Relaxed point defects in V3B2 (P4/mbm)

Each is one defect in a periodic cell, named by the atoms that it adds and removes. Nearby atoms may have rearranged, and its site needn't be the most stable one. Unless it was free, the lattice is the bulk crystal's, which may come from another functional.

One interstitial H atom (B32HV48), relaxed in LDA with the lattice free:
81
Lattice="-5.6331 -5.6339 -5.93 -5.6328 5.6336 -5.9299 5.6328 -5.6336 -5.93" pbc="T T T"
B -3.437 -6.263 -14.827
V -5.626 -5.639 -14.826
B -5 -3.449 -14.819
V -8.443 -2.822 -14.826
V -1.807 -6.647 -13.351
V -3.816 -4.633 -13.343
V -6.632 -3.832 -13.338
V -4.616 -1.818 -13.333
V -2.81 -8.456 -11.86
B -0.621 -7.841 -11.881
B -3.434 -6.266 -11.862
V -5.626 -5.639 -11.859
B -2.185 -5.015 -11.867
B -5.001 -3.449 -11.857
V -2.809 -2.822 -11.858
B -6.25 -2.198 -11.856
B -0.619 -2.198 -11.86
B -9.07 -0.63 -11.858
B -3.432 -0.629 -11.856
V -11.259 -0.006 -11.859
V -5.626 -0.004 -11.85
V -0.996 -9.457 -10.378
V 1.023 -7.47 -10.378
V -1.82 -6.654 -10.378
H -0.128 -6.118 -10.378
V -3.811 -4.634 -10.378
V -6.634 -3.832 -10.378
V -1.004 -3.825 -10.378
V -4.618 -1.816 -10.378
V 1.011 -1.819 -10.378
V -7.437 -1.013 -10.378
V -1.799 -1.012 -10.378
V -9.451 1.001 -10.378
V -3.815 1.004 -10.378
B -0.621 -7.841 -8.874
B -3.434 -6.266 -8.893
B 2.199 -6.264 -8.888
V -5.626 -5.639 -8.896
B -2.185 -5.015 -8.888
B -5.001 -3.449 -8.899
B 0.632 -3.444 -8.891
V -2.809 -2.822 -8.897
B -6.25 -2.198 -8.899
B -0.619 -2.198 -8.895
B -3.432 -0.629 -8.899
V -5.626 -0.004 -8.905
B -7.82 0.619 -8.899
B -2.181 0.619 -8.898
B -5.002 2.19 -8.899
V -8.443 2.812 -8.896
V 0.012 -5.622 -8.803
V -1.807 -6.647 -7.404
V 3.831 -6.644 -7.41
V -3.816 -4.633 -7.412
V 1.822 -4.627 -7.404
V -6.632 -3.832 -7.417
V -1.003 -3.822 -7.404
V -4.616 -1.818 -7.422
V 1.012 -1.814 -7.412
V -1.802 -1.01 -7.415
V -3.811 1.006 -7.422
V -6.635 1.811 -7.421
V -4.62 3.819 -7.414
V -5.621 0.012 -6.022
B -2.187 -5.014 -5.927
B 3.452 -5.014 -5.927
B -5 -3.449 -5.936
B 0.631 -3.443 -5.926
V -2.81 -2.822 -5.93
B -0.618 -2.193 -5.927
B -3.434 -0.631 -5.937
B -2.186 0.62 -5.931
B -5.001 2.19 -5.934
V -2.81 2.811 -5.928
V -1.001 -3.827 -4.448
V 1.011 -1.812 -4.448
V -1.807 -1.009 -4.448
V -3.811 1.005 -4.448
B -0.618 -2.193 -2.968
B -2.186 0.62 -2.964
V -2.81 2.811 -2.968
